Relaxed point defects in SnGe2I6 (Fdd2)

Each is one defect in a periodic cell, named by the atoms that it adds and removes. Nearby atoms may have rearranged, and its site needn't be the most stable one. Unless it was free, the lattice is the bulk crystal's, which may come from another functional.

Te in place of one I atom (Ge12I35Sn6Te, charge -1), relaxed in r2SCAN+rVV10:
54
Lattice="12.1949 0 0 6.0975 0 -12.833 6.0975 12.9968 0" pbc="T T T"
Sn 18.291 0.104 -12.784
Ge 18.259 4.113 -12.783
I 15.287 4.248 -12.805
I 15.184 8.732 -12.819
I 15.333 12.96 -12.786
I 15.097 0.024 -12.743
Ge 8.858 2.177 -10.854
Ge 21.392 10.819 -10.863
I 12.275 2.346 -10.775
I 18.323 10.635 -10.787
Te 18.31 2.255 -10.737
Sn 9.154 6.476 -10.729
I 12.126 10.765 -10.687
I 12.324 6.49 -10.615
I 18.196 6.5 -10.612
Ge 12.167 4.27 -8.77
Ge 18.356 8.688 -8.676
Sn 12.193 0.023 -8.597
I 15.251 4.167 -8.622
I 9.208 4.268 -8.561
I 15.276 8.843 -8.644
I 9.011 0.014 -8.49
I 9.092 8.73 -8.546
I 21.457 12.989 -8.47
Ge 15.199 2.187 -6.561
Ge 15.244 10.829 -6.566
I 6.08 2.354 -6.511
I 12.252 10.695 -6.52
I 12.263 2.214 -6.394
Sn 15.237 6.516 -6.411
I 18.237 10.768 -6.414
I 6.222 6.512 -6.334
I 12.092 6.512 -6.329
I 9.126 4.14 -4.373
Ge 6.061 4.308 -4.411
I 9.197 8.818 -4.376
I 15.298 4.267 -4.259
Ge 12.24 8.604 -4.324
Sn 12.194 12.957 -4.301
I 2.918 0.001 -4.206
I 15.195 8.734 -4.245
I 15.351 12.968 -4.186
Ge 9.104 2.191 -2.265
I 6.149 10.584 -2.3
Ge 9.146 10.826 -2.277
I 12.159 2.344 -2.242
Sn 9.221 6.495 -2.15
I 12.305 6.623 -2.151
I 6.154 2.241 -2.124
I 12.129 10.795 -2.102
I 5.981 6.447 -2.041
Ge 6.149 8.702 -0.202
I 3.039 4.169 -0.104
I 15.27 8.864 -0.109

Te in place of one I atom (Ge12I35Sn6Te, charge +1), loosely relaxed in r2SCAN+rVV10:
54
Lattice="12.1949 0 0 6.0975 0 -12.833 6.0975 12.9968 0" pbc="T T T"
I 15.326 0 -12.785
Ge 18.276 4.184 -12.808
I 15.195 8.737 -12.825
I 15.155 12.945 -12.789
Sn 6.106 0.075 -12.699
Ge 8.936 2.229 -10.792
Te 18.304 2.197 -10.766
I 12.27 2.288 -10.792
I 18.354 10.672 -10.786
Ge 21.341 10.743 -10.757
Sn 9.14 6.455 -10.737
I 12.178 10.918 -10.66
I 18.19 6.369 -10.613
I 12.325 6.561 -10.645
Ge 12.197 4.223 -8.779
I 15.278 8.826 -8.665
Sn 12.186 0.007 -8.558
I 9.188 4.204 -8.569
I 15.234 4.174 -8.648
Ge 18.325 8.69 -8.637
I 9.017 0.015 -8.508
I 15.349 0.005 -8.485
I 9.092 8.737 -8.541
Ge 15.194 2.181 -6.566
Ge 15.201 10.82 -6.576
I 6.079 2.359 -6.53
I 12.235 10.691 -6.542
I 12.259 2.27 -6.417
I 6.195 6.525 -6.351
I 12.075 6.535 -6.361
Sn 15.228 6.517 -6.427
I 18.235 10.704 -6.424
Ge 6.038 4.29 -4.469
I 9.171 4.16 -4.393
Ge 12.245 8.585 -4.376
I 9.14 8.846 -4.367
I 15.317 4.266 -4.258
Sn 12.201 12.964 -4.339
I 2.943 0.016 -4.233
I 15.157 8.75 -4.249
I 15.341 12.971 -4.24
Ge 9.069 2.209 -2.347
Ge 9.24 10.815 -2.329
I 12.297 6.559 -2.167
I 12.236 2.077 -2.101
I 6.193 2.25 -2.131
Sn 9.238 6.5 -2.143
I 5.957 6.654 -2.092
I 12.111 10.823 -2.085
I 18.26 10.974 -1.976
I 3.062 4.172 -0.086
Ge 6.165 8.587 -0.069
I 9.224 4.238 -0.007
I 15.272 8.835 -0.043

Te in place of one I atom (Ge12I35Sn6Te, atomic moments summing to 0.7 μB), relaxed in r2SCAN+rVV10:
54
Lattice="12.1949 0 0 6.0975 0 -12.833 6.0975 12.9968 0" pbc="T T T"
Ge 18.273 4.144 -12.802
I 15.311 4.231 -12.825
I 15.189 8.745 -12.821
I 15.244 12.956 -12.785
I 21.317 12.983 -12.784
Sn 6.103 0.092 -12.698
Ge 8.914 2.207 -10.821
I 12.283 2.313 -10.787
I 18.34 10.656 -10.786
Ge 21.373 10.772 -10.808
Te 18.316 2.253 -10.731
Sn 9.152 6.465 -10.725
I 12.15 10.826 -10.65
I 18.196 6.435 -10.616
I 12.327 6.521 -10.637
Ge 12.194 4.251 -8.784
Ge 18.337 8.693 -8.651
I 15.273 8.828 -8.653
Sn 12.193 0.008 -8.577
I 9.206 4.229 -8.562
I 15.249 4.179 -8.631
I 9.01 0.013 -8.504
I 15.361 0.007 -8.483
I 9.092 8.736 -8.539
Ge 15.192 2.183 -6.562
Ge 15.211 10.828 -6.571
I 6.082 2.361 -6.516
I 12.238 10.7 -6.53
I 12.261 2.244 -6.407
I 12.08 6.534 -6.351
Sn 15.234 6.522 -6.412
I 18.237 10.727 -6.418
I 6.205 6.52 -6.346
I 9.162 4.15 -4.376
Ge 6.051 4.295 -4.438
I 9.148 8.842 -4.359
I 15.314 4.267 -4.254
Ge 12.237 8.598 -4.347
Sn 12.197 12.962 -4.309
I 2.93 0.008 -4.225
I 15.166 8.752 -4.24
I 15.343 12.969 -4.224
Ge 9.101 2.2 -2.301
Ge 9.172 10.825 -2.295
I 12.201 2.195 -2.167
I 12.298 6.585 -2.168
I 6.179 2.257 -2.125
Sn 9.225 6.503 -2.146
I 5.969 6.571 -2.075
I 6.11 10.768 -2.148
I 12.111 10.809 -2.089
I 3.054 4.172 -0.091
Ge 6.156 8.664 -0.149
I 15.268 8.844 -0.071

Te in place of one I atom (Ge12I35Sn6Te, charge +3), relaxed in r2SCAN+rVV10:
54
Lattice="12.1949 0 0 6.0975 0 -12.833 6.0975 12.9968 0" pbc="T T T"
I 15.193 4.209 -12.765
I 15.065 8.803 -12.788
I 9.073 4.357 -12.693
I 21.379 8.65 -12.709
Ge 18.094 4.011 -12.628
I 18.332 10.82 -10.914
Ge 9.142 2.03 -10.787
I 12.15 2.292 -10.81
Ge 21.408 10.934 -10.801
I 11.997 6.495 -10.679
I 12.161 10.771 -10.739
Sn 9.083 6.495 -10.578
I 6.126 1.992 -10.545
Te 18.286 6.46 -10.485
Ge 18.27 8.925 -8.785
I 15.174 4.148 -8.706
Ge 12.207 4.208 -8.671
I 15.3 8.874 -8.701
Sn 12.223 0.012 -8.615
I 9.246 4.337 -8.556
I 9.169 8.665 -8.586
I 9.07 0.041 -8.487
I 21.458 12.924 -8.49
I 18.397 6.175 -7.42
Ge 15.201 2.176 -6.555
I 6.096 2.2 -6.517
Sn 15.234 6.5 -6.516
I 12.203 10.626 -6.499
Ge 15.372 10.852 -6.528
I 12.253 2.269 -6.421
I 12.205 6.473 -6.382
I 18.245 10.76 -6.377
Ge 6.079 4.155 -4.458
Ge 12.276 8.753 -4.482
I 9.176 4.211 -4.374
I 9.143 8.783 -4.41
I 15.328 4.25 -4.32
I 15.194 8.742 -4.289
Sn 12.2 12.94 -4.313
I 2.924 0.009 -4.242
I 15.372 12.994 -4.23
Ge 9.192 2.232 -2.352
Ge 9.145 10.78 -2.414
I 6.103 2.392 -2.267
I 18.264 10.641 -2.293
I 12.156 2.48 -2.2
I 6.188 6.53 -2.189
I 12.103 10.699 -2.154
Sn 9.155 6.506 -2.071
I 12.206 6.925 -0.53
Ge 6.155 8.759 -0.17
Sn 18.308 12.951 -0.091
I 3.196 0.121 -0.009
I 15.153 12.924 -0.012

Te in place of one I atom (Ge12I35Sn6Te, charge +2, atomic moments summing to 0.7 μB), loosely relaxed in r2SCAN+rVV10:
54
Lattice="12.1949 0 0 6.0975 0 -12.833 6.0975 12.9968 0" pbc="T T T"
I 9.279 0.047 -12.814
I 15.158 0.01 -12.815
I 9.051 4.205 -12.792
I 15.211 4.229 -12.752
I 15.075 8.794 -12.784
Ge 18.153 4.029 -12.618
I 18.345 10.803 -10.926
Ge 9.149 2.066 -10.822
I 12.157 2.301 -10.817
Ge 21.398 10.89 -10.844
I 12.166 6.491 -10.676
I 12.161 10.769 -10.74
Sn 9.118 6.498 -10.634
I 6.138 1.985 -10.534
Te 18.215 6.447 -10.463
Ge 18.316 8.888 -8.814
I 15.18 4.125 -8.698
Ge 12.17 4.253 -8.718
I 15.283 8.891 -8.685
Sn 12.227 0.014 -8.602
I 9.242 4.28 -8.56
I 9.13 8.753 -8.594
I 9.077 0.023 -8.465
I 21.459 12.951 -8.476
I 18.367 6.183 -7.378
Ge 15.18 2.167 -6.562
I 6.104 2.209 -6.516
Sn 15.201 6.496 -6.529
I 12.192 10.627 -6.486
Ge 15.378 10.842 -6.548
I 12.26 2.245 -6.421
I 12.144 6.467 -6.358
I 18.241 10.773 -6.377
Ge 6.083 4.161 -4.456
Ge 12.259 8.748 -4.485
I 9.169 4.209 -4.369
I 9.145 8.796 -4.398
I 15.323 4.272 -4.317
I 15.182 8.719 -4.287
Sn 12.2 12.95 -4.306
I 2.93 0.002 -4.229
I 9.265 -0.001 -4.203
Ge 9.139 10.784 -2.382
Ge 9.195 2.225 -2.322
I 6.093 2.378 -2.262
I 6.086 10.639 -2.277
I 12.146 2.468 -2.198
I 6.175 6.533 -2.184
I 12.105 10.711 -2.149
Sn 9.152 6.497 -2.046
I 12.198 6.927 -0.516
Ge 6.135 8.738 -0.147
Sn 18.306 12.951 -0.078
I 15.322 8.81 -0.003
